Relaxed structures from a DFT study of cyclo[CH2CH2CH2CH2CH2CH2CHCH] adsorbed on Al/Ir-terminated IrAl(110)

They can include metastable forms and reference structures, such as a clean host or a free molecule. Learned potentials proposed many of the starting structures, and made any amorphous part.

A slab (Al32C8H14Ir32), relaxed in rev-vdW-DF2 with the first 32 atoms held:
86
Lattice="10.4141 0 0 -3.4714 9.8185 0 0 0 25" pbc="T T F"
Ir 0.868 1.227 6
Al 3.471 1.227 6
Ir 6.075 1.227 6
Al 8.678 1.227 6
Al 0 3.682 6
Ir 2.603 3.682 6
Al 5.207 3.682 6
Ir 7.81 3.682 6
Ir -0.868 6.136 6
Al 1.736 6.136 6
Ir 4.339 6.136 6
Al 6.943 6.136 6
Al -1.736 8.591 6
Ir 0.868 8.591 6
Al 3.471 8.591 6
Ir 6.075 8.591 6
Al 0 0 8.126
Ir 2.603 0 8.126
Al 5.207 0 8.126
Ir 7.81 0 8.126
Ir -0.868 2.455 8.126
Al 1.736 2.455 8.126
Ir 4.339 2.455 8.126
Al 6.943 2.455 8.126
Al -1.736 4.909 8.126
Ir 0.868 4.909 8.126
Al 3.471 4.909 8.126
Ir 6.075 4.909 8.126
Ir -2.603 7.364 8.126
Al 0 7.364 8.126
Ir 2.603 7.364 8.126
Al 5.207 7.364 8.126
Ir 6.077 1.223 10.196
Ir 0.826 1.256 10.229
Ir 2.602 3.684 10.195
Ir 7.852 3.652 10.229
Ir -0.864 6.136 10.195
Ir 4.341 6.135 10.192
Ir 0.866 8.592 10.192
Ir 6.07 8.591 10.196
Al 3.469 1.226 10.268
Al 8.677 1.225 10.325
Al 0.003 3.685 10.32
Al 5.21 3.682 10.272
Al 1.745 6.149 10.26
Al 6.943 6.134 10.267
Al -1.736 8.594 10.272
Al 3.466 8.584 10.266
Ir 2.597 0.012 12.268
Ir 4.341 2.448 12.277
Ir 6.089 4.906 12.267
Ir 0.912 4.97 12.275
Ir 2.605 7.366 12.282
Ir 7.804 7.361 12.277
Ir 4.304 9.767 12.29
Al 6.921 2.429 12.434
Al 1.77 2.475 12.442
Al -1.728 4.948 12.437
Al 6.93 9.789 12.43
Ir -0.85 2.477 12.504
Al 3.502 4.92 12.536
Al 5.202 7.332 12.544
Al 0.001 7.396 12.536
Al 1.709 9.803 12.546
C -0.167 2.225 14.624
C 9.095 3.082 14.603
H -1.082 4.151 14.736
H 0.639 0.251 14.837
H 0.788 2.753 14.776
H 6.936 3.145 14.822
H 9.304 0.328 15.1
C -0.165 0.865 15.291
H 7.674 1.61 15.303
C 7.82 2.702 15.322
H 7.704 4.337 16.728
C 0.121 0.904 16.803
C 7.822 3.24 16.764
H 1.024 1.517 16.982
H -3.088 9.696 17.108
H -0.473 3.442 17.192
H 6.925 2.848 17.273
H 8.492 0.8 17.518
C 9.066 2.904 17.595
C 9.4 1.403 17.706
H 8.906 3.318 18.603
H 9.693 1.18 18.745

A slab (Al32C8H14Ir32), relaxed in rev-vdW-DF2 with the first 32 atoms held:
86
Lattice="10.4141 0 0 -3.4714 9.8185 0 0 0 25" pbc="T T F"
Ir 0.868 1.227 6
Al 3.471 1.227 6
Ir 6.075 1.227 6
Al 8.678 1.227 6
Al 0 3.682 6
Ir 2.603 3.682 6
Al 5.207 3.682 6
Ir 7.81 3.682 6
Ir -0.868 6.136 6
Al 1.736 6.136 6
Ir 4.339 6.136 6
Al 6.943 6.136 6
Al -1.736 8.591 6
Ir 0.868 8.591 6
Al 3.471 8.591 6
Ir 6.075 8.591 6
Al 0 0 8.126
Ir 2.603 0 8.126
Al 5.207 0 8.126
Ir 7.81 0 8.126
Ir -0.868 2.455 8.126
Al 1.736 2.455 8.126
Ir 4.339 2.455 8.126
Al 6.943 2.455 8.126
Al -1.736 4.909 8.126
Ir 0.868 4.909 8.126
Al 3.471 4.909 8.126
Ir 6.075 4.909 8.126
Ir -2.603 7.364 8.126
Al 0 7.364 8.126
Ir 2.603 7.364 8.126
Al 5.207 7.364 8.126
Ir 0.911 1.198 10.23
Ir 6.073 1.232 10.193
Ir 2.607 3.681 10.198
Ir 7.813 3.681 10.191
Ir -0.871 6.137 10.198
Ir 4.337 6.138 10.191
Ir 0.825 8.62 10.23
Ir 6.077 8.586 10.193
Al 3.473 1.231 10.323
Al 8.683 1.23 10.267
Al 0.002 3.681 10.271
Al 5.213 3.692 10.264
Al 1.734 6.138 10.271
Al 6.937 6.127 10.264
Al -1.737 8.587 10.323
Al 3.467 8.588 10.267
Ir 7.811 0 12.269
Ir -0.854 2.451 12.267
Ir 4.38 2.508 12.285
Ir 0.868 4.909 12.283
Ir 6.075 4.909 12.282
Ir 7.77 7.31 12.285
Ir 2.59 7.367 12.266
Al 5.236 0.021 12.422
Al 6.914 9.797 12.422
Ir 2.604 0 12.507
Al 1.747 2.488 12.452
Al 6.975 2.469 12.534
Al 3.475 4.938 12.543
Al 8.675 4.88 12.543
Al -0.012 7.33 12.453
Al 5.175 7.349 12.535
C 2.056 0.462 14.62
C -0.315 9.361 14.62
H -0.107 0.62 14.856
H 2.344 1.497 14.86
H -0.602 8.326 14.863
H 1.848 9.204 14.853
H 4.648 1.018 15.093
H -2.906 8.806 15.102
C 0.755 0.063 15.276
C 0.987 9.762 15.272
C 0.788 0.349 16.789
C 0.958 9.485 16.786
H 0.844 1.44 16.949
H 0.904 8.394 16.953
H 10.23 0.029 17.199
H 3.199 1.399 17.224
H -1.452 8.435 17.231
H 1.931 9.808 17.192
C 3.304 0.357 17.573
C -1.555 9.48 17.576
H 3.644 0.434 18.617
H -1.893 9.406 18.621

A slab (Al32C8H14Ir32), relaxed in rev-vdW-DF2 with the first 32 atoms held:
86
Lattice="10.4141 0 0 -3.4714 9.8185 0 0 0 25" pbc="T T F"
Ir 0.868 1.227 6
Al 3.471 1.227 6
Ir 6.075 1.227 6
Al 8.678 1.227 6
Al 0 3.682 6
Ir 2.603 3.682 6
Al 5.207 3.682 6
Ir 7.81 3.682 6
Ir -0.868 6.136 6
Al 1.736 6.136 6
Ir 4.339 6.136 6
Al 6.943 6.136 6
Al -1.736 8.591 6
Ir 0.868 8.591 6
Al 3.471 8.591 6
Ir 6.075 8.591 6
Al 0 0 8.126
Ir 2.603 0 8.126
Al 5.207 0 8.126
Ir 7.81 0 8.126
Ir -0.868 2.455 8.126
Al 1.736 2.455 8.126
Ir 4.339 2.455 8.126
Al 6.943 2.455 8.126
Al -1.736 4.909 8.126
Ir 0.868 4.909 8.126
Al 3.471 4.909 8.126
Ir 6.075 4.909 8.126
Ir -2.603 7.364 8.126
Al 0 7.364 8.126
Ir 2.603 7.364 8.126
Al 5.207 7.364 8.126
Ir 0.873 1.227 10.193
Ir 6.077 1.226 10.191
Ir 2.601 3.683 10.191
Ir 7.806 3.682 10.192
Ir 4.341 6.133 10.198
Ir -0.91 6.168 10.23
Ir 0.866 8.595 10.198
Ir 6.117 8.559 10.23
Al 3.478 1.237 10.264
Al 8.678 1.222 10.267
Al 0.001 3.687 10.267
Al 5.2 3.672 10.264
Al 1.734 6.139 10.271
Al 6.94 6.133 10.324
Al -1.733 8.595 10.324
Al 3.473 8.589 10.271
Ir 2.64 0.059 12.285
Ir -0.868 2.455 12.268
Ir 4.339 2.455 12.282
Ir 0.86 4.92 12.266
Ir 6.038 4.85 12.285
Ir 2.603 7.364 12.283
Ir 4.347 9.807 12.266
Al 0.015 0.038 12.422
Al 8.663 4.871 12.422
Al 5.179 7.34 12.45
Al 0.028 7.388 12.45
Al 5.234 0.012 12.543
Al 6.94 2.419 12.537
Al 1.738 2.49 12.537
Al 3.445 4.897 12.543
Ir -2.604 7.364 12.51
C -1.949 7.071 14.625
C 7.156 7.655 14.625
H -0.85 5.206 14.856
H 6.353 6.937 14.856
H -1.146 7.789 14.857
H 6.056 9.52 14.857
H 7.804 5.082 15.108
H -2.598 9.645 15.109
C -1.729 5.728 15.28
C 6.935 8.998 15.281
C -1.493 5.881 16.794
C 6.7 8.844 16.795
H -0.538 6.412 16.958
H 5.746 8.311 16.958
H 10.028 0.04 17.203
H -1.351 4.866 17.202
H 6.823 6.221 17.229
H -1.616 8.505 17.227
C 7.804 6.587 17.579
C -2.596 8.139 17.579
H 7.883 6.248 18.625
H -2.674 8.478 18.624
